Relaxed structures from a DFT study of these cases:
- a single Mo adatom on 4H-SiC(0001), with one H on each top Si atom
- a 2-atom Mo cluster on 4H-SiC(0001), with one H on each top Si atom
- a 3-atom Mo cluster on 4H-SiC(0001), with one H on each top Si atom

They can include metastable forms and reference structures, such as a clean host or a free molecule. Learned potentials proposed many of the starting structures, and made any amorphous part.

A slab (C48H24MoSi48), relaxed in r2SCAN+rVV10 with the first 36 atoms held:
121
Lattice="10.6518 0 0 -5.3259 9.2248 0 0 0 29.3" pbc="T T F"
H 0 0 2
H 5.326 0 2
H 2.663 1.537 2
H 7.989 1.537 2
H 0 3.075 2
H 5.326 3.075 2
H -2.663 4.612 2
H 2.663 4.612 2
H 0 6.15 2
H 5.326 6.15 2
H -2.663 7.687 2
H 2.663 7.687 2
C 0 0 3.098
C 5.326 0 3.098
C 2.663 1.537 3.098
C 7.989 1.537 3.098
C 0 3.075 3.098
C 5.326 3.075 3.098
C -2.663 4.612 3.098
C 2.663 4.612 3.098
C 0 6.15 3.098
C 5.326 6.15 3.098
C -2.663 7.687 3.098
C 2.663 7.687 3.098
Si 3.551 0 3.729
Si 8.876 0 3.729
Si 0.888 1.537 3.729
Si 6.214 1.537 3.729
Si -1.775 3.075 3.729
Si 3.551 3.075 3.729
Si 0.888 4.612 3.729
Si 6.214 4.612 3.729
Si -1.775 6.15 3.729
Si 3.551 6.15 3.729
Si -4.438 7.687 3.729
Si 0.888 7.687 3.729
C 3.547 0 5.615
C 8.877 0 5.615
C 0.887 1.538 5.619
C 6.214 1.538 5.615
C -1.773 3.078 5.615
C 3.551 3.073 5.618
C 0.888 4.613 5.62
C 6.215 4.611 5.618
C 3.553 6.146 5.613
C -1.775 6.151 5.619
C -4.439 7.688 5.62
C 0.888 7.687 5.615
Si 5.322 0 6.238
Si 10.65 0 6.249
Si 2.662 1.537 6.248
Si 7.992 1.541 6.238
Si 0 3.076 6.249
Si 5.327 3.074 6.247
Si -2.662 4.613 6.248
Si 2.664 4.611 6.247
Si 5.327 6.149 6.247
Si 0.001 6.152 6.249
Si -2.664 7.688 6.249
Si 2.666 7.682 6.236
C 5.322 0 8.116
C 10.648 0.001 8.137
C 2.662 1.536 8.133
C 7.991 1.541 8.116
C 0 3.076 8.135
C 5.327 3.073 8.134
C -2.661 4.613 8.133
C 2.665 4.611 8.131
C 5.327 6.148 8.131
C 0.001 6.154 8.137
C -2.664 7.689 8.135
C 2.667 7.681 8.111
Si 1.779 9.219 8.721
Si 1.771 0 8.771
Si 4.438 1.536 8.764
Si 9.76 1.54 8.768
Si 1.776 3.075 8.769
Si 7.103 3.075 8.764
Si -0.885 4.616 8.772
Si 4.439 4.611 8.768
Si -3.551 6.15 8.769
Si 1.781 6.152 8.766
Si -0.887 7.692 8.768
Si 4.434 7.684 8.767
C 1.777 9.223 10.556
C 1.765 0.001 10.665
C 4.436 1.535 10.666
C 9.75 1.542 10.674
C 1.774 3.072 10.663
C 7.104 3.076 10.666
C -0.883 4.622 10.666
C 4.442 4.607 10.659
C 1.782 6.146 10.66
C -3.547 6.15 10.663
C -0.884 7.702 10.674
C 4.438 7.68 10.661
Si 5.37 0.015 11.219
Si 7.954 1.507 11.219
Si 2.658 1.534 11.281
Si -0.002 3.081 11.282
Si 5.329 3.07 11.289
Si -2.657 4.615 11.281
Si 2.667 4.61 11.278
Si 5.326 6.146 11.278
Si 0.014 6.163 11.286
Si -2.666 7.693 11.282
Si 2.657 7.698 11.3
Si 5.308 9.219 11.286
H 2.661 1.532 12.771
H 0 3.084 12.773
H 5.321 3.085 12.778
H -2.657 4.612 12.771
H 2.671 4.607 12.768
H 5.327 6.14 12.768
H 0.013 6.162 12.779
H -2.67 7.692 12.773
H 5.309 9.22 12.779
H 5.364 0.011 12.88
H 7.961 1.51 12.879
Mo 1.813 9.16 13.044
H 1.829 9.126 14.772

A slab (C48H24MoSi48), relaxed in r2SCAN+rVV10 with the first 36 atoms held:
121
Lattice="10.6518 0 0 -5.3259 9.2248 0 0 0 29.3" pbc="T T F"
H 0 0 2
H 5.326 0 2
H 2.663 1.537 2
H 7.989 1.537 2
H 0 3.075 2
H 5.326 3.075 2
H -2.663 4.612 2
H 2.663 4.612 2
H 0 6.15 2
H 5.326 6.15 2
H -2.663 7.687 2
H 2.663 7.687 2
C 0 0 3.098
C 5.326 0 3.098
C 2.663 1.537 3.098
C 7.989 1.537 3.098
C 0 3.075 3.098
C 5.326 3.075 3.098
C -2.663 4.612 3.098
C 2.663 4.612 3.098
C 0 6.15 3.098
C 5.326 6.15 3.098
C -2.663 7.687 3.098
C 2.663 7.687 3.098
Si 3.551 0 3.729
Si 8.876 0 3.729
Si 0.888 1.537 3.729
Si 6.214 1.537 3.729
Si -1.775 3.075 3.729
Si 3.551 3.075 3.729
Si 0.888 4.612 3.729
Si 6.214 4.612 3.729
Si -1.775 6.15 3.729
Si 3.551 6.15 3.729
Si -4.438 7.687 3.729
Si 0.888 7.687 3.729
C 3.551 -0.001 5.618
C 8.877 0 5.616
C 0.888 1.537 5.616
C 6.212 1.538 5.616
C -1.776 3.075 5.616
C 3.551 3.074 5.617
C 0.889 4.614 5.615
C 6.213 4.612 5.618
C -1.776 6.149 5.617
C 3.552 6.152 5.618
C -4.437 7.686 5.616
C 0.889 7.689 5.618
Si 5.327 0.001 6.248
Si 2.663 1.535 6.246
Si 7.987 1.536 6.244
Si 0.001 3.075 6.241
Si 5.326 3.074 6.247
Si 2.665 4.613 6.243
Si 7.988 4.611 6.246
Si 0 6.151 6.243
Si 5.327 6.15 6.248
Si -2.663 7.686 6.247
Si 2.665 7.69 6.25
Si -5.325 9.222 6.243
C 5.327 0.002 8.133
C 2.662 1.534 8.133
C 7.987 1.536 8.124
C 0 3.075 8.124
C 5.325 3.074 8.131
C 2.666 4.613 8.124
C 7.987 4.609 8.133
C 0 6.153 8.124
C 5.328 6.151 8.133
C -2.663 7.686 8.131
C 2.666 7.691 8.136
C 5.326 9.222 8.124
Si 7.103 0.005 8.775
Si 4.437 1.538 8.768
Si 9.76 1.53 8.752
Si 1.78 3.076 8.752
Si 7.1 3.069 8.771
Si -0.888 4.617 8.752
Si 4.441 4.614 8.765
Si -3.549 6.149 8.768
Si 1.776 6.151 8.757
Si -0.887 7.69 8.765
Si 4.442 7.691 8.775
Si -3.555 9.221 8.771
C -0.871 1.566 10.595
C 1.777 6.152 10.638
C 7.104 0.009 10.675
C 4.434 1.541 10.662
C 1.789 3.082 10.651
C 7.093 3.074 10.668
C -0.888 4.628 10.651
C 4.44 4.619 10.659
C -3.545 6.147 10.662
C -0.882 7.692 10.659
C 4.446 7.695 10.675
C -3.546 9.216 10.668
Si 0.009 3.09 11.17
Si -0.003 0.019 11.309
Si 5.327 0.007 11.279
Si 2.657 1.533 11.278
Si 8.007 1.544 11.309
Si 5.32 3.079 11.277
Si 2.667 4.628 11.266
Si 7.989 4.605 11.278
Si 0.012 6.16 11.266
Si 5.332 6.154 11.28
Si -2.656 7.684 11.277
Si 2.663 7.687 11.289
H 5.31 0.006 12.771
H 2.651 1.554 12.771
H 0.023 3.112 12.797
H 5.311 3.078 12.769
H -2.642 4.609 12.771
H 2.653 4.627 12.758
H 0.018 6.148 12.758
H 5.34 6.139 12.771
H 2.596 7.57 12.764
H -2.653 7.675 12.769
Mo 9.707 1.437 12.958
H 8.314 0.584 13.376
H 4.344 9.027 13.366

A slab (C48H24MoSi48), relaxed in PBEsol with the first 36 atoms held:
121
Lattice="10.6518 0 0 -5.3259 9.2248 0 0 0 29.3" pbc="T T F"
H 0 0 2
H 5.326 0 2
H 2.663 1.537 2
H 7.989 1.537 2
H 0 3.075 2
H 5.326 3.075 2
H -2.663 4.612 2
H 2.663 4.612 2
H 0 6.15 2
H 5.326 6.15 2
H -2.663 7.687 2
H 2.663 7.687 2
C 0 0 3.098
C 5.326 0 3.098
C 2.663 1.537 3.098
C 7.989 1.537 3.098
C 0 3.075 3.098
C 5.326 3.075 3.098
C -2.663 4.612 3.098
C 2.663 4.612 3.098
C 0 6.15 3.098
C 5.326 6.15 3.098
C -2.663 7.687 3.098
C 2.663 7.687 3.098
Si 3.551 0 3.729
Si 8.876 0 3.729
Si 0.888 1.537 3.729
Si 6.214 1.537 3.729
Si -1.775 3.075 3.729
Si 3.551 3.075 3.729
Si 0.888 4.612 3.729
Si 6.214 4.612 3.729
Si -1.775 6.15 3.729
Si 3.551 6.15 3.729
Si -4.438 7.687 3.729
Si 0.888 7.687 3.729
C 3.547 0 5.615
C 8.877 0 5.615
C 0.887 1.538 5.62
C 6.214 1.538 5.615
C -1.773 3.078 5.615
C 3.551 3.073 5.619
C 0.888 4.613 5.62
C 6.215 4.611 5.619
C 3.554 6.145 5.613
C -1.775 6.151 5.62
C -4.439 7.688 5.62
C 0.888 7.687 5.615
Si 5.322 0 6.238
Si 2.662 1.537 6.25
Si 7.992 1.541 6.238
Si 5.327 3.074 6.249
Si -2.661 4.613 6.25
Si 2.664 4.611 6.249
Si 5.327 6.148 6.249
Si 2.666 7.682 6.236
Si 10.65 0.001 6.251
Si 0 3.076 6.251
Si 0 6.152 6.251
Si -2.664 7.688 6.251
C 5.322 0.001 8.118
C 10.648 0.002 8.141
C 2.661 1.536 8.137
C 7.991 1.542 8.118
C -0.001 3.077 8.14
C 5.327 3.073 8.137
C -2.661 4.613 8.137
C 2.665 4.61 8.134
C 5.327 6.147 8.134
C 0.001 6.154 8.141
C -2.664 7.689 8.14
C 2.668 7.679 8.111
Si 1.78 9.217 8.719
Si 1.77 0 8.777
Si 4.438 1.536 8.769
Si 9.758 1.54 8.774
Si 1.775 3.075 8.773
Si 7.103 3.074 8.769
Si -0.885 4.617 8.777
Si 4.439 4.611 8.772
Si -3.55 6.15 8.773
Si 1.781 6.151 8.768
Si -0.887 7.694 8.774
Si 4.434 7.683 8.768
C 1.781 9.216 10.554
C 1.762 0.002 10.672
C 4.435 1.536 10.671
C 9.747 1.544 10.682
C 1.773 3.072 10.668
C 7.104 3.077 10.671
C -0.882 4.625 10.672
C 4.442 4.606 10.664
C 1.783 6.146 10.664
C -3.547 6.151 10.668
C -0.884 7.706 10.682
C 4.439 7.679 10.664
Si 5.376 0.019 11.224
Si 7.948 1.504 11.225
Si 2.657 1.534 11.287
Si -0.003 3.082 11.288
Si 5.33 3.068 11.299
Si -2.657 4.616 11.287
Si 2.668 4.609 11.283
Si 5.327 6.144 11.283
Si 0.015 6.167 11.292
Si -2.668 7.694 11.288
Si 2.659 7.695 11.292
Si 5.304 9.221 11.292
H 2.658 1.534 12.791
H 0.003 3.087 12.792
H 5.322 3.082 12.8
H -2.657 4.615 12.791
H 2.671 4.607 12.787
H 5.327 6.141 12.787
H 0.021 6.169 12.799
H -2.675 7.691 12.792
H 5.299 9.216 12.799
H 5.376 0.011 12.922
H 7.954 1.5 12.923
Mo 1.812 9.163 13.025
H 1.812 9.163 14.753

A slab (C48H24MoSi48), relaxed in rev-vdW-DF2 with the first 36 atoms held:
121
Lattice="10.6518 0 0 -5.3259 9.2248 0 0 0 29.3" pbc="T T F"
H 0 0 2
H 5.326 0 2
H 2.663 1.537 2
H 7.989 1.537 2
H 0 3.075 2
H 5.326 3.075 2
H -2.663 4.612 2
H 2.663 4.612 2
H 0 6.15 2
H 5.326 6.15 2
H -2.663 7.687 2
H 2.663 7.687 2
C 0 0 3.098
C 5.326 0 3.098
C 2.663 1.537 3.098
C 7.989 1.537 3.098
C 0 3.075 3.098
C 5.326 3.075 3.098
C -2.663 4.612 3.098
C 2.663 4.612 3.098
C 0 6.15 3.098
C 5.326 6.15 3.098
C -2.663 7.687 3.098
C 2.663 7.687 3.098
Si 3.551 0 3.729
Si 8.876 0 3.729
Si 0.888 1.537 3.729
Si 6.214 1.537 3.729
Si -1.775 3.075 3.729
Si 3.551 3.075 3.729
Si 0.888 4.612 3.729
Si 6.214 4.612 3.729
Si -1.775 6.15 3.729
Si 3.551 6.15 3.729
Si -4.438 7.687 3.729
Si 0.888 7.687 3.729
C 3.547 0 5.622
C 8.877 0 5.622
C 0.887 1.538 5.627
C 6.214 1.538 5.622
C -1.773 3.078 5.622
C 3.551 3.073 5.626
C 0.888 4.613 5.627
C 6.215 4.611 5.626
C 3.553 6.146 5.62
C -1.775 6.151 5.627
C -4.439 7.687 5.627
C 0.888 7.687 5.622
Si 2.666 7.682 6.249
Si 5.322 0 6.251
Si 10.65 0 6.263
Si 2.662 1.537 6.262
Si 7.992 1.541 6.251
Si 0 3.076 6.263
Si 5.327 3.074 6.261
Si -2.662 4.613 6.262
Si 2.664 4.611 6.261
Si 5.327 6.148 6.261
Si 0.001 6.151 6.263
Si -2.664 7.688 6.263
C 5.322 0 8.137
C 7.991 1.541 8.137
C 2.668 7.679 8.13
C 10.648 0.001 8.157
C 2.662 1.536 8.155
C 0 3.077 8.157
C 5.327 3.073 8.155
C -2.661 4.613 8.155
C 2.665 4.61 8.152
C 5.327 6.147 8.152
C 0.001 6.153 8.157
C -2.664 7.689 8.157
Si 1.78 9.217 8.743
Si 1.771 0 8.799
Si 4.438 1.536 8.791
Si 9.76 1.539 8.794
Si 1.776 3.075 8.796
Si 7.103 3.075 8.791
Si -0.885 4.616 8.799
Si 4.439 4.611 8.795
Si -3.55 6.15 8.796
Si 1.781 6.151 8.792
Si -0.887 7.692 8.794
Si 4.435 7.683 8.792
C 1.778 9.221 10.586
C 1.764 0.001 10.7
C 4.436 1.536 10.7
C 9.75 1.542 10.707
C 1.774 3.072 10.698
C 7.104 3.077 10.7
C -0.883 4.623 10.7
C 4.442 4.607 10.694
C 1.782 6.146 10.692
C -3.547 6.15 10.698
C -0.885 7.702 10.707
C 4.438 7.68 10.692
Si 5.371 0.015 11.256
Si 2.657 1.534 11.323
Si 7.954 1.506 11.256
Si -0.003 3.081 11.324
Si 5.329 3.07 11.333
Si -2.657 4.616 11.323
Si 2.667 4.611 11.32
Si 5.325 6.146 11.32
Si 0.015 6.164 11.327
Si -2.667 7.693 11.324
Si 2.658 7.697 11.339
Si 5.306 9.219 11.327
H 2.661 1.531 12.824
H -0.002 3.084 12.824
H 5.321 3.084 12.831
H -2.656 4.612 12.824
H 2.67 4.612 12.82
H 5.323 6.144 12.82
H 0.017 6.165 12.83
H -2.669 7.693 12.824
H 5.305 9.218 12.83
H 5.36 0.004 12.935
H 7.968 1.51 12.935
Mo 1.815 9.157 13.088
H 1.853 9.098 14.823

A slab (C48H24Mo2Si48), relaxed in r2SCAN+rVV10 with the first 36 atoms held:
122
Lattice="10.6518 0 0 -5.3259 9.2248 0 0 0 29.3" pbc="T T F"
H 0 0 2
H 5.326 0 2
H 2.663 1.537 2
H 7.989 1.537 2
H 0 3.075 2
H 5.326 3.075 2
H -2.663 4.612 2
H 2.663 4.612 2
H 0 6.15 2
H 5.326 6.15 2
H -2.663 7.687 2
H 2.663 7.687 2
C 0 0 3.098
C 5.326 0 3.098
C 2.663 1.537 3.098
C 7.989 1.537 3.098
C 0 3.075 3.098
C 5.326 3.075 3.098
C -2.663 4.612 3.098
C 2.663 4.612 3.098
C 0 6.15 3.098
C 5.326 6.15 3.098
C -2.663 7.687 3.098
C 2.663 7.687 3.098
Si 3.551 0 3.729
Si 8.876 0 3.729
Si 0.888 1.537 3.729
Si 6.214 1.537 3.729
Si -1.775 3.075 3.729
Si 3.551 3.075 3.729
Si 0.888 4.612 3.729
Si 6.214 4.612 3.729
Si -1.775 6.15 3.729
Si 3.551 6.15 3.729
Si -4.438 7.687 3.729
Si 0.888 7.687 3.729
C 3.55 0 5.62
C 8.878 0.001 5.615
C 0.888 1.538 5.62
C 6.216 1.535 5.616
C -1.775 3.076 5.62
C 3.552 3.072 5.614
C 0.886 4.612 5.615
C 6.214 4.612 5.618
C 3.551 6.149 5.615
C -1.778 6.15 5.616
C -4.438 7.689 5.617
C 0.888 7.687 5.616
Si 0 0.001 6.249
Si 5.327 -0.001 6.247
Si 2.663 1.538 6.25
Si 7.991 1.537 6.248
Si 5.328 3.071 6.242
Si -2.663 4.613 6.248
Si 2.663 4.609 6.238
Si -0.004 6.149 6.24
Si 5.326 6.152 6.244
Si -2.664 7.688 6.247
Si 2.665 7.689 6.242
Si 0.001 3.076 6.251
C -0.001 0.001 8.135
C 2.663 1.539 8.136
C 7.992 1.536 8.131
C 0.002 3.077 8.139
C 5.329 3.068 8.122
C -2.664 4.613 8.137
C 2.664 4.607 8.112
C -0.006 6.149 8.12
C 5.325 6.155 8.127
C -2.665 7.687 8.136
C 2.664 7.689 8.12
C 0.002 9.224 8.131
Si 4.437 4.609 8.738
Si 1.778 6.146 8.737
Si 1.774 0.002 8.771
Si -0.886 1.538 8.772
Si 4.439 1.536 8.765
Si 1.781 3.082 8.78
Si 7.102 3.071 8.764
Si -0.887 4.613 8.766
Si 7.097 6.15 8.767
Si -0.887 7.688 8.758
Si 4.429 7.691 8.769
Si 1.78 9.22 8.771
C 4.447 4.605 10.611
C 1.773 6.135 10.595
C 1.777 0 10.664
C -0.886 1.537 10.666
C 4.439 1.537 10.663
C 1.781 3.08 10.68
C 7.106 3.072 10.659
C -0.889 4.614 10.674
C 7.096 6.151 10.677
C -0.887 7.689 10.659
C 4.429 7.689 10.669
C 1.782 9.223 10.657
Si 5.325 3.082 11.249
Si 5.301 6.141 11.214
Si 0.026 6.154 11.203
Si 5.341 0.002 11.269
Si 2.663 1.541 11.287
Si 7.989 1.529 11.28
Si 0.008 3.07 11.29
Si 2.673 4.631 11.344
Si 7.985 4.607 11.281
Si -2.662 7.692 11.279
Si 5.326 9.222 11.285
Si 2.646 7.665 11.358
H 2.673 1.524 12.778
H 7.982 1.537 12.77
H -0.01 3.073 12.78
H 5.306 3.13 12.751
H 7.979 4.607 12.773
H 5.263 6.091 12.768
H 0.089 6.184 12.751
H -2.65 7.688 12.771
H -5.316 9.221 12.775
H 0.012 9.209 12.766
Mo 3.465 5.318 13.619
Mo 1.966 6.793 13.611
H 2.42 4.632 14.827
H 2.773 7.659 14.868

A slab (C48H24Mo2Si48), relaxed in PBEsol with the first 36 atoms held:
122
Lattice="10.6518 0 0 -5.3259 9.2248 0 0 0 29.3" pbc="T T F"
H 0 0 2
H 5.326 0 2
H 2.663 1.537 2
H 7.989 1.537 2
H 0 3.075 2
H 5.326 3.075 2
H -2.663 4.612 2
H 2.663 4.612 2
H 0 6.15 2
H 5.326 6.15 2
H -2.663 7.687 2
H 2.663 7.687 2
C 0 0 3.098
C 5.326 0 3.098
C 2.663 1.537 3.098
C 7.989 1.537 3.098
C 0 3.075 3.098
C 5.326 3.075 3.098
C -2.663 4.612 3.098
C 2.663 4.612 3.098
C 0 6.15 3.098
C 5.326 6.15 3.098
C -2.663 7.687 3.098
C 2.663 7.687 3.098
Si 3.551 0 3.729
Si 8.876 0 3.729
Si 0.888 1.537 3.729
Si 6.214 1.537 3.729
Si -1.775 3.075 3.729
Si 3.551 3.075 3.729
Si 0.888 4.612 3.729
Si 6.214 4.612 3.729
Si -1.775 6.15 3.729
Si 3.551 6.15 3.729
Si -4.438 7.687 3.729
Si 0.888 7.687 3.729
C 3.55 0 5.62
C 8.878 0.001 5.616
C 0.888 1.539 5.62
C 6.216 1.534 5.616
C -1.774 3.076 5.62
C 3.552 3.072 5.614
C 0.886 4.612 5.615
C 6.214 4.612 5.619
C 3.551 6.149 5.615
C -1.778 6.15 5.617
C -4.437 7.69 5.617
C 0.888 7.687 5.617
Si 7.991 1.537 6.249
Si 5.328 3.07 6.242
Si 2.663 4.609 6.238
Si -0.003 6.15 6.243
Si 5.327 6.153 6.244
Si 2.665 7.688 6.244
Si 0.001 9.224 6.249
Si 0 0.002 6.25
Si 2.663 1.539 6.252
Si 0.001 3.076 6.253
Si -2.663 4.613 6.251
Si -2.664 7.687 6.251
C 0 0.002 8.137
C 2.663 1.54 8.14
C 7.993 1.537 8.133
C 0.003 3.078 8.142
C 5.33 3.067 8.123
C -2.664 4.615 8.142
C 2.664 4.607 8.114
C -0.006 6.15 8.125
C 5.325 6.156 8.128
C -2.666 7.687 8.141
C 2.664 7.688 8.124
C 0.002 9.224 8.135
Si 4.438 4.609 8.735
Si 1.778 6.146 8.742
Si 1.775 0.004 8.775
Si -0.885 1.539 8.775
Si 4.439 1.536 8.771
Si 1.781 3.083 8.784
Si 7.103 3.071 8.768
Si -0.886 4.613 8.772
Si 7.095 6.151 8.775
Si -0.887 7.689 8.765
Si 4.43 7.692 8.771
Si 1.78 9.221 8.773
C 4.448 4.602 10.606
C 1.776 6.135 10.607
C 1.778 0.003 10.668
C -0.884 1.539 10.669
C 4.441 1.535 10.67
C 1.784 3.084 10.684
C 7.106 3.072 10.664
C -0.89 4.614 10.68
C 7.091 6.152 10.689
C -0.887 7.689 10.668
C 4.431 7.693 10.671
C 1.784 9.223 10.658
Si 5.29 6.139 11.222
Si 0.025 6.154 11.211
Si 0.002 0 11.29
Si 5.344 0.001 11.28
Si 2.664 1.544 11.293
Si 7.99 1.53 11.284
Si 0.01 3.071 11.296
Si 5.325 3.083 11.254
Si 2.682 4.631 11.348
Si 7.984 4.607 11.289
Si -2.664 7.695 11.287
Si 2.653 7.673 11.356
H 0.011 0 12.793
H 2.671 1.528 12.797
H 7.984 1.535 12.787
H -0.009 3.07 12.798
H 5.297 3.148 12.769
H 7.979 4.601 12.794
H 5.248 6.105 12.801
H 0.097 6.165 12.777
H -2.652 7.696 12.792
H 0.023 9.207 12.788
Mo 3.506 5.296 13.585
Mo 1.993 6.703 13.553
H 2.318 4.753 14.755
H 2.685 7.54 14.894

A slab (C48H24Mo2Si48), relaxed in rev-vdW-DF2 with the first 36 atoms held:
122
Lattice="10.6518 0 0 -5.3259 9.2248 0 0 0 29.3" pbc="T T F"
H 0 0 2
H 5.326 0 2
H 2.663 1.537 2
H 7.989 1.537 2
H 0 3.075 2
H 5.326 3.075 2
H -2.663 4.612 2
H 2.663 4.612 2
H 0 6.15 2
H 5.326 6.15 2
H -2.663 7.687 2
H 2.663 7.687 2
C 0 0 3.098
C 5.326 0 3.098
C 2.663 1.537 3.098
C 7.989 1.537 3.098
C 0 3.075 3.098
C 5.326 3.075 3.098
C -2.663 4.612 3.098
C 2.663 4.612 3.098
C 0 6.15 3.098
C 5.326 6.15 3.098
C -2.663 7.687 3.098
C 2.663 7.687 3.098
Si 3.551 0 3.729
Si 8.876 0 3.729
Si 0.888 1.537 3.729
Si 6.214 1.537 3.729
Si -1.775 3.075 3.729
Si 3.551 3.075 3.729
Si 0.888 4.612 3.729
Si 6.214 4.612 3.729
Si -1.775 6.15 3.729
Si 3.551 6.15 3.729
Si -4.438 7.687 3.729
Si 0.888 7.687 3.729
C 3.55 0 5.627
C 8.878 0.001 5.623
C 0.888 1.538 5.628
C 6.216 1.535 5.623
C -1.774 3.076 5.627
C 3.552 3.072 5.621
C 0.886 4.612 5.622
C 6.214 4.613 5.626
C 3.551 6.149 5.622
C -1.778 6.15 5.623
C -4.438 7.689 5.625
C 0.888 7.687 5.624
Si 0 0.001 6.263
Si 5.327 -0.001 6.26
Si 2.663 1.539 6.264
Si 7.991 1.537 6.261
Si 0.001 3.076 6.265
Si 5.328 3.071 6.255
Si -2.663 4.613 6.262
Si 2.663 4.609 6.251
Si -0.003 6.149 6.255
Si 5.326 6.153 6.257
Si -2.664 7.688 6.262
Si 2.665 7.689 6.256
C 5.33 3.068 8.141
C 2.664 4.607 8.133
C -0.005 6.15 8.142
C 5.325 6.155 8.148
C 2.664 7.689 8.141
C 0 0.001 8.156
C 5.328 -0.001 8.152
C 2.662 1.54 8.157
C 7.993 1.536 8.151
C 0.003 3.077 8.161
C -2.664 4.614 8.158
C -2.665 7.688 8.157
Si 1.774 0.003 8.798
Si -0.886 1.538 8.799
Si 4.439 1.536 8.79
Si 1.781 3.083 8.808
Si 7.103 3.071 8.789
Si -0.886 4.613 8.793
Si 4.437 4.608 8.762
Si 1.779 6.146 8.764
Si 7.097 6.151 8.794
Si -0.887 7.689 8.785
Si 4.429 7.691 8.796
Si 1.78 9.221 8.796
C 4.448 4.602 10.641
C 1.776 6.136 10.631
C 1.778 0.002 10.698
C 7.108 -0.001 10.689
C -0.884 1.538 10.7
C 4.439 1.537 10.694
C 1.784 3.083 10.716
C 7.108 3.073 10.691
C -0.889 4.613 10.708
C 7.095 6.151 10.712
C -0.887 7.69 10.693
C 4.429 7.69 10.704
Si 0.026 6.155 11.243
Si 5.34 0.004 11.31
Si 2.665 1.542 11.328
Si 7.99 1.53 11.319
Si 0.009 3.071 11.332
Si 5.327 3.08 11.288
Si 7.985 4.608 11.323
Si 5.298 6.139 11.255
Si -2.663 7.693 11.321
Si -5.325 9.223 11.327
Si 2.68 4.635 11.389
Si 2.647 7.67 11.397
H 0.013 -0.001 12.827
H 2.676 1.524 12.828
H 7.983 1.539 12.82
H -0.012 3.071 12.832
H 5.311 3.125 12.798
H 7.98 4.606 12.825
H 5.256 6.097 12.822
H 0.093 6.179 12.8
H -2.65 7.69 12.823
H 0.009 9.216 12.816
Mo 3.474 5.322 13.671
Mo 1.986 6.764 13.651
H 2.396 4.729 14.915
H 2.695 7.583 15.004

A slab (C48H24Mo3Si48), relaxed in r2SCAN+rVV10 with the first 36 atoms held:
123
Lattice="10.6518 0 0 -5.3259 9.2248 0 0 0 29.3" pbc="T T F"
H 0 0 2
H 5.326 0 2
H 2.663 1.537 2
H 7.989 1.537 2
H 0 3.075 2
H 5.326 3.075 2
H -2.663 4.612 2
H 2.663 4.612 2
H 0 6.15 2
H 5.326 6.15 2
H -2.663 7.687 2
H 2.663 7.687 2
C 0 0 3.098
C 5.326 0 3.098
C 2.663 1.537 3.098
C 7.989 1.537 3.098
C 0 3.075 3.098
C 5.326 3.075 3.098
C -2.663 4.612 3.098
C 2.663 4.612 3.098
C 0 6.15 3.098
C 5.326 6.15 3.098
C -2.663 7.687 3.098
C 2.663 7.687 3.098
Si 3.551 0 3.729
Si 8.876 0 3.729
Si 0.888 1.537 3.729
Si 6.214 1.537 3.729
Si -1.775 3.075 3.729
Si 3.551 3.075 3.729
Si 0.888 4.612 3.729
Si 6.214 4.612 3.729
Si -1.775 6.15 3.729
Si 3.551 6.15 3.729
Si -4.438 7.687 3.729
Si 0.888 7.687 3.729
C 0.888 1.537 5.616
C 6.215 1.538 5.618
C 3.551 3.075 5.616
C 8.875 3.075 5.615
C 0.888 4.612 5.616
C 6.215 4.611 5.618
C -1.775 6.151 5.618
C 3.552 6.151 5.615
C 0.887 7.687 5.618
C 6.213 7.687 5.618
C -1.774 9.223 5.615
C 3.551 9.223 5.618
Si 0.001 0.001 6.248
Si 5.327 0.002 6.246
Si 2.665 1.534 6.242
Si 7.991 1.535 6.246
Si -0.003 3.074 6.242
Si 5.325 3.074 6.248
Si -2.661 4.614 6.246
Si 2.665 4.615 6.242
Si 0.001 6.148 6.248
Si 5.327 6.147 6.246
Si -2.665 7.687 6.246
Si 2.661 7.686 6.246
C 0 0 8.134
C 5.327 0.004 8.13
C 2.665 1.533 8.121
C 7.993 1.534 8.13
C -0.004 3.074 8.121
C 5.325 3.074 8.134
C -2.659 4.615 8.13
C 2.665 4.615 8.121
C 0 6.149 8.134
C 5.327 6.144 8.13
C -2.668 7.689 8.13
C 2.658 7.685 8.13
Si 1.775 3.074 8.734
Si 1.776 0.006 8.772
Si 7.101 -0.001 8.767
Si -0.882 1.54 8.772
Si 4.432 1.54 8.772
Si 7.108 3.074 8.753
Si -0.882 4.608 8.772
Si 4.432 4.609 8.772
Si -3.551 6.149 8.767
Si 1.776 6.143 8.772
Si -0.891 7.692 8.753
Si 4.435 7.681 8.753
C 1.775 3.074 10.589
C 7.121 3.074 10.63
C -0.898 7.704 10.63
C 4.428 7.669 10.63
C 1.77 0.008 10.676
C 7.101 -0.001 10.671
C -0.878 1.536 10.676
C 4.434 1.545 10.676
C -0.878 4.612 10.676
C 4.434 4.603 10.676
C -3.551 6.149 10.671
C 1.77 6.141 10.675
Si 5.315 0.004 11.264
Si 7.998 1.544 11.264
Si 2.637 1.583 11.324
Si 0.053 3.074 11.324
Si 5.357 3.074 11.262
Si -2.653 4.605 11.264
Si 2.636 4.566 11.324
Si 5.315 6.144 11.264
Si -0.015 6.176 11.262
Si -2.662 7.698 11.264
Si 2.664 7.675 11.264
Si 5.31 9.197 11.263
H 5.508 3.073 12.735
H -0.09 6.308 12.735
H 5.233 9.067 12.735
H 7.992 1.572 12.764
H 7.991 4.576 12.764
H 5.294 6.165 12.764
H -2.633 7.706 12.764
H 2.692 7.666 12.764
H -0.033 9.209 12.764
Mo 2.433 1.944 13.853
Mo 0.468 3.071 13.853
Mo 2.427 4.21 13.852
H 0.708 1.211 14.056
H 3.923 3.082 14.057
H 0.696 4.931 14.055
